Relaxed structures: Al0.0625Ga0.9375As/In0.0625Ga0.9375As on GaAs(001)

Each layer is strained to the substrate's lattice, and an alloy is one quasirandom cell.

A superlattice of the two layers (Al2As48Ga44In2), relaxed in r2SCAN:
96
Lattice="7.9917 0 0 0 7.9917 0 0 0 34.0674" pbc="T T T"
Al 0 0 0.691
Ga 3.996 0 0.704
Ga 0 3.996 0.698
Ga 3.996 3.996 0.744
As 1.993 0 2.111
As 5.998 0 2.111
As 1.988 3.996 2.129
As 6.004 3.996 2.129
Ga 1.996 1.995 3.532
Ga 5.996 1.995 3.532
Ga 1.996 5.997 3.532
Ga 5.996 5.997 3.532
As 0 1.996 4.944
As 3.996 1.998 4.941
As 0 5.996 4.944
As 3.996 5.994 4.941
Ga 0 0 6.352
Ga 3.996 0 6.353
Ga 0 3.996 6.352
Ga 3.996 3.996 6.353
As 1.995 0 7.761
As 5.997 0 7.761
As 1.998 3.996 7.764
As 5.994 3.996 7.764
Ga 1.995 1.996 9.173
Ga 5.997 1.996 9.173
Ga 1.995 5.996 9.173
Ga 5.997 5.996 9.173
As 0 1.993 10.594
As 3.996 1.987 10.576
As 0 5.998 10.594
As 3.996 6.005 10.575
Al 0 0 12.014
Ga 3.996 0 12.009
Ga 0 3.996 12.001
Ga 3.996 3.996 11.958
As 2 0 13.427
As 5.992 0 13.427
As 2.024 3.996 13.385
As 5.968 3.996 13.385
Ga 2.022 2.018 14.819
Ga 5.97 2.018 14.819
Ga 2.022 5.974 14.819
Ga 5.969 5.974 14.819
As 0 2.091 16.177
As 0 5.901 16.177
As 3.996 2 16.274
As 3.996 5.992 16.274
In 0 0 17.684
Ga 3.996 0 17.698
Ga 0 3.996 17.683
Ga 3.996 3.996 17.697
As 1.995 3.996 19.115
As 5.997 3.996 19.115
As 2.085 0 19.197
As 5.907 0 19.197
Ga 2.012 2.015 20.563
Ga 5.98 2.015 20.563
Ga 2.012 5.977 20.563
Ga 5.98 5.977 20.563
As 0 1.999 21.964
As 3.996 2.011 21.985
As 0 5.993 21.964
As 3.996 5.98 21.985
Ga 0 0 23.386
Ga 3.996 0 23.387
Ga 0 3.996 23.385
Ga 3.996 3.996 23.387
As 1.999 0 24.807
As 5.993 0 24.807
As 2.011 3.996 24.787
As 5.981 3.996 24.787
Ga 2.014 2.011 26.208
Ga 5.977 2.011 26.208
Ga 2.014 5.981 26.208
Ga 5.977 5.981 26.209
As 0 2.085 27.575
As 0 5.907 27.575
As 3.996 1.995 27.656
As 3.996 5.996 27.656
In 0 0 29.089
Ga 3.996 0 29.088
Ga 0 3.996 29.073
Ga 3.996 3.996 29.075
As 1.999 3.996 30.498
As 5.992 3.996 30.497
As 2.092 0 30.595
As 5.9 0 30.595
Ga 2.017 2.022 31.953
Ga 5.975 2.022 31.953
Ga 2.017 5.97 31.953
Ga 5.975 5.97 31.953
As 0 2 33.346
As 0 5.992 33.346
As 3.996 2.022 33.386
As 3.996 5.969 33.386
